Relaxed crystal structures

CeNiAs (P-6m2), relaxed in r2SCAN:
{"group": "P-6m2", "cell": {"a": 4.095, "c": 4.021}, "sites": [["Ce", "1a", 0, 0, 0], ["Ni", "1d", "1/3", "2/3", 0.5], ["As", "1f", "2/3", "1/3", 0.5]]}

CeNiGe (Pnma), relaxed in r2SCAN:
{"group": "Pnma", "cell": {"a": 7.244, "b": 4.31, "c": 7.159}, "sites": [["Ce", "4c", -0.014, 0.25, 0.7089], ["Ni", "4c", 0.1993, 0.25, 0.0788], ["Ge", "4c", 0.3047, 0.25, 0.4089]]}

CeRhZn (Pnma), relaxed in r2SCAN:
{"group": "Pnma", "cell": {"a": 7.026, "b": 3.997, "c": 8.29}, "sites": [["Ce", "4c", 0.0456, 0.25, 0.6865], ["Zn", "4c", 0.1254, 0.25, 0.0578], ["Rh", "4c", 0.2469, 0.25, 0.369]]}

CeRhZn (Pnma), no spin, relaxed in r2SCAN:
{"group": "Pnma", "cell": {"a": 6.908, "b": 4.035, "c": 8.201}, "sites": [["Ce", "4c", 0.0499, 0.25, 0.6855], ["Zn", "4c", 0.1221, 0.25, 0.0577], ["Rh", "4c", 0.2389, 0.25, 0.373]]}

CeRuZn (Pnma), relaxed in r2SCAN:
{"group": "Pnma", "cell": {"a": 6.843, "b": 3.806, "c": 8.639}, "sites": [["Ce", "4c", 0.0187, 0.25, 0.6857], ["Zn", "4c", 0.1297, 0.25, 0.0471], ["Ru", "4c", 0.2384, 0.25, 0.3458]]}

LiCeCo (Pnma), relaxed in r2SCAN:
{"group": "Pnma", "cell": {"a": 6.824, "b": 3.473, "c": 9.238}, "sites": [["Ce", "4c", 0.0067, 0.25, 0.692], ["Li", "4c", 0.1492, 0.25, 0.0385], ["Co", "4c", 0.21, 0.25, 0.3325]]}

CeCoCu (Pnma), relaxed in r2SCAN:
{"group": "Pnma", "cell": {"a": 6.545, "b": 3.595, "c": 8.295}, "sites": [["Ce", "4c", 0.0223, 0.25, 0.6898], ["Cu", "4c", 0.1277, 0.25, 0.0435], ["Co", "4c", 0.237, 0.25, 0.3464]]}

CeNiCu (Pnma), relaxed in r2SCAN:
{"group": "Pnma", "cell": {"a": 6.787, "b": 3.834, "c": 7.868}, "sites": [["Ce", "4c", 0.0584, 0.25, 0.6886], ["Cu", "4c", 0.1171, 0.25, 0.0569], ["Ni", "4c", 0.2469, 0.25, 0.376]]}

CeCoZn (Pnma), relaxed in r2SCAN:
{"group": "Pnma", "cell": {"a": 6.709, "b": 3.723, "c": 8.339}, "sites": [["Ce", "4c", 0.0256, 0.25, 0.6898], ["Zn", "4c", 0.1346, 0.25, 0.045], ["Co", "4c", 0.2535, 0.25, 0.3378]]}

LiCeRu (Pnma), relaxed in r2SCAN:
{"group": "Pnma", "cell": {"a": 6.983, "b": 3.692, "c": 9.142}, "sites": [["Ce", "4c", 0.0029, 0.25, 0.6815], ["Li", "4c", 0.1303, 0.25, 0.0482], ["Ru", "4c", 0.2125, 0.25, 0.3536]]}

CeRuCu (Pnma), relaxed in r2SCAN:
{"group": "Pnma", "cell": {"a": 6.774, "b": 3.708, "c": 8.529}, "sites": [["Ce", "4c", 0.0124, 0.25, 0.6864], ["Cu", "4c", 0.1161, 0.25, 0.0458], ["Ru", "4c", 0.227, 0.25, 0.3585]]}

CeCoAl (Pnma), relaxed in r2SCAN:
{"group": "Pnma", "cell": {"a": 6.775, "b": 4.531, "c": 7.139}, "sites": [["Ce", "4c", 0.0644, 0.25, 0.6674], ["Al", "4c", 0.1203, 0.25, 0.0815], ["Co", "4c", 0.2452, 0.25, 0.4321]]}

ThCoAl (Pnma), no spin, relaxed in r2SCAN:
{"group": "Pnma", "cell": {"a": 6.768, "b": 4.146, "c": 8.032}, "sites": [["Th", "4c", 0.0386, 0.25, 0.6789], ["Al", "4c", 0.1262, 0.25, 0.0561], ["Co", "4c", 0.2583, 0.25, 0.3842]]}

LiCeNi (Pnma), relaxed in r2SCAN:
{"group": "Pnma", "cell": {"a": 7.108, "b": 3.656, "c": 8.917}, "sites": [["Ce", "4c", 0.0387, 0.25, 0.6913], ["Li", "4c", 0.1379, 0.25, 0.0438], ["Ni", "4c", 0.2364, 0.25, 0.3449]]}

CeRhCu (Pnma), relaxed in r2SCAN:
{"group": "Pnma", "cell": {"a": 7.047, "b": 3.968, "c": 7.856}, "sites": [["Ce", "4c", 0.0645, 0.25, 0.6856], ["Cu", "4c", 0.1024, 0.25, 0.0628], ["Rh", "4c", 0.2289, 0.25, 0.3949]]}

CeCoAl (Cmcm), relaxed in PBE:
{"group": "Cmcm", "cell": {"a": 4.747, "b": 11.832, "c": 4.425}, "sites": [["Ce", "4c", 0, 0.1693, 0.25], ["Co", "4c", 0, 0.6489, 0.25], ["Al", "4c", 0, 0.4362, 0.25]]}

CeCoCu (Cmcm), relaxed in r2SCAN:
{"group": "Cmcm", "cell": {"a": 4.175, "b": 9.685, "c": 4.87}, "sites": [["Ce", "4c", 0, 0.3117, 0.25], ["Cu", "4a", 0, 0, 0], ["Co", "4c", 0, 0.5979, 0.25]]}

CeIrCu (Pnma), relaxed in r2SCAN:
{"group": "Pnma", "cell": {"a": 6.927, "b": 3.941, "c": 8.094}, "sites": [["Ce", "4c", 0.0498, 0.25, 0.6885], ["Cu", "4c", 0.1142, 0.25, 0.0565], ["Ir", "4c", 0.2378, 0.25, 0.3762]]}

CeCoSi (Pnma), relaxed in r2SCAN:
{"group": "Pnma", "cell": {"a": 7.319, "b": 4.285, "c": 6.444}, "sites": [["Ce", "4c", -0.0271, 0.25, 0.667], ["Co", "4c", 0.1389, 0.25, 0.0684], ["Si", "4c", 0.3144, 0.25, 0.3874]]}

CeRuCu (P4/nmm), relaxed in r2SCAN:
{"group": "P4/nmm", "origin": 2, "cell": {"a": 3.714, "c": 7.715}, "sites": [["Ce", "2c", 0.25, 0.25, 0.3227], ["Ru", "2c", 0.25, 0.25, 0.7477], ["Cu", "2a", 0.75, 0.25, 0]]}
